Relaxed structures: Pt(001) on Zr-ended CaZrO3(010) (orthorhombic perovskite structure)

The metal film is strained to fit the substrate, and the learned potential PET-MAD placed it. DFT then relaxed the substrate's upper half and the film's two nearest planes, with the rest of the film rigid.

The strained film alone (36 Pt atoms), relaxed in r2SCAN+rVV10:
36
Lattice="5.5648 5.7553 0 -5.5648 5.7553 0 0 0 33.7444" pbc="T T F"
Pt -3.151 4.978 21.913
Pt -0.681 6.232 21.935
Pt 1.208 1.71 21.986
Pt -0.941 3.416 21.953
Pt 0.868 8.493 21.978
Pt -1.918 8.733 21.992
Pt -0.338 10.934 22.044
Pt 1.483 4.631 22.057
Pt 3.092 6.899 22.094
Pt -2.397 6.844 24.037
Pt -0.56 1.23 24.108
Pt -2.506 3.055 24.108
Pt 3.245 4.968 24.11
Pt 1.285 6.8 24.122
Pt 1.379 3.054 24.226
Pt -0.561 4.897 24.211
Pt -4.309 5.003 24.241
Pt -0.53 8.759 24.236
Pt -0.535 3.034 26.227
Pt -2.39 4.953 26.227
Pt 1.32 4.953 26.227
Pt -4.245 6.871 26.227
Pt -0.535 6.871 26.227
Pt 3.175 6.871 26.227
Pt -2.39 8.79 26.227
Pt 1.32 8.789 26.227
Pt -0.535 10.708 26.227
Pt -0.535 1.116 28.19
Pt -2.39 3.034 28.19
Pt 1.32 3.034 28.19
Pt -4.245 4.953 28.19
Pt -0.535 4.953 28.19
Pt 3.175 4.953 28.19
Pt -2.39 6.871 28.19
Pt 1.32 6.871 28.19
Pt -0.535 8.79 28.19

The substrate's slab alone (16 Ca, 48 O and 16 Zr atoms), relaxed in r2SCAN+rVV10:
80
Lattice="5.5648 5.7553 0 -5.5648 5.7553 0 0 0 33.7444" pbc="T T F"
O -2.242 2.582 5.5
O -0.542 5.46 5.5
O 5.023 5.46 5.5
O -2.242 8.337 5.5
Ca -0.135 3.235 5.663
Ca -2.648 6.112 5.663
Ca 2.917 6.112 5.663
Ca -0.135 8.99 5.663
O 1.04 1.773 7.01
O -3.823 4.65 7.01
O 1.742 4.651 7.01
O 1.04 7.528 7.01
Zr 2.763 2.894 7.43
Zr -5.546 5.772 7.43
Zr 0.019 5.772 7.43
Zr 2.763 8.65 7.43
O -1.039 3.954 7.862
O -1.744 6.832 7.862
O 3.821 6.832 7.862
O -1.04 9.709 7.862
Ca -0.068 2.574 9.476
O 2.183 3.121 9.471
Ca -2.714 5.451 9.476
Ca 2.85 5.451 9.476
O -4.966 5.999 9.471
O 0.599 5.999 9.471
Ca -0.068 8.329 9.476
O 2.183 8.876 9.471
O -1.097 4.028 11
O -1.686 6.906 11
O 3.879 6.906 11
O -1.097 9.783 11
Zr 2.779 2.876 11.458
Zr -5.561 5.753 11.458
Zr 0.003 5.753 11.458
Zr 2.779 8.631 11.458
O 1.095 1.729 11.929
O -3.878 4.607 11.929
O 1.687 4.607 11.929
O 1.096 7.484 11.929
O -2.177 2.635 13.466
Ca 0.076 3.178 13.466
O -0.605 5.513 13.466
O 4.96 5.513 13.466
Ca -2.859 6.055 13.466
Ca 2.706 6.056 13.466
O -2.177 8.391 13.466
Ca 0.076 8.933 13.466
O 1.128 1.696 14.967
O -3.911 4.574 14.966
O 1.654 4.574 14.966
O 1.128 7.452 14.967
Zr -0.002 0.015 15.444
Zr -2.78 2.892 15.444
Zr 2.785 2.892 15.444
Zr -0.002 5.77 15.444
O -1.117 4.049 15.948
O -1.665 6.927 15.947
O 3.899 6.927 15.947
O -1.117 9.805 15.948
O 2.148 3.099 17.46
O -4.93 5.977 17.46
O 0.634 5.977 17.46
O 2.148 8.854 17.46
Ca -0.157 2.624 17.583
Ca -2.625 5.502 17.583
Ca 2.939 5.502 17.583
Ca -0.157 8.379 17.583
O -1.201 4.181 19.013
O -1.581 7.059 19.013
O 3.983 7.059 19.013
O -1.201 9.936 19.013
Zr 2.654 2.866 19.369
Zr -5.436 5.743 19.369
Zr 0.129 5.743 19.369
Zr 2.654 8.621 19.369
O 1.073 1.756 19.832
O -3.855 4.634 19.832
O 1.71 4.634 19.832
O 1.073 7.511 19.832

The strained film alone (36 Pt atoms), relaxed in r2SCAN+rVV10:
36
Lattice="5.5648 5.7553 0 -5.5648 5.7553 0 0 0 33.7444" pbc="T T F"
Pt -0.682 2.24 21.912
Pt -2.536 4.158 21.912
Pt 1.173 4.158 21.912
Pt -4.391 6.076 21.912
Pt -0.682 6.077 21.912
Pt 3.028 6.076 21.912
Pt -2.537 7.995 21.912
Pt 1.173 7.995 21.912
Pt -0.682 9.913 21.912
Pt 1.172 2.239 23.948
Pt -0.683 4.158 23.948
Pt 3.027 4.158 23.948
Pt -2.538 6.076 23.948
Pt 1.172 6.076 23.948
Pt 4.882 6.076 23.948
Pt -0.683 7.994 23.948
Pt 3.027 7.995 23.948
Pt 1.172 9.913 23.948
Pt -0.684 2.239 26.004
Pt -2.539 4.158 26.004
Pt 1.171 4.158 26.004
Pt -4.394 6.076 26.004
Pt -0.684 6.076 26.004
Pt 3.026 6.076 26.004
Pt -2.539 7.994 26.004
Pt 1.171 7.994 26.004
Pt -0.684 9.913 26.004
Pt 1.171 2.239 27.967
Pt -0.684 4.158 27.967
Pt 3.026 4.158 27.967
Pt -2.539 6.076 27.967
Pt 1.171 6.076 27.967
Pt 4.88 6.076 27.967
Pt -0.684 7.995 27.967
Pt 3.025 7.995 27.967
Pt 1.171 9.913 27.967
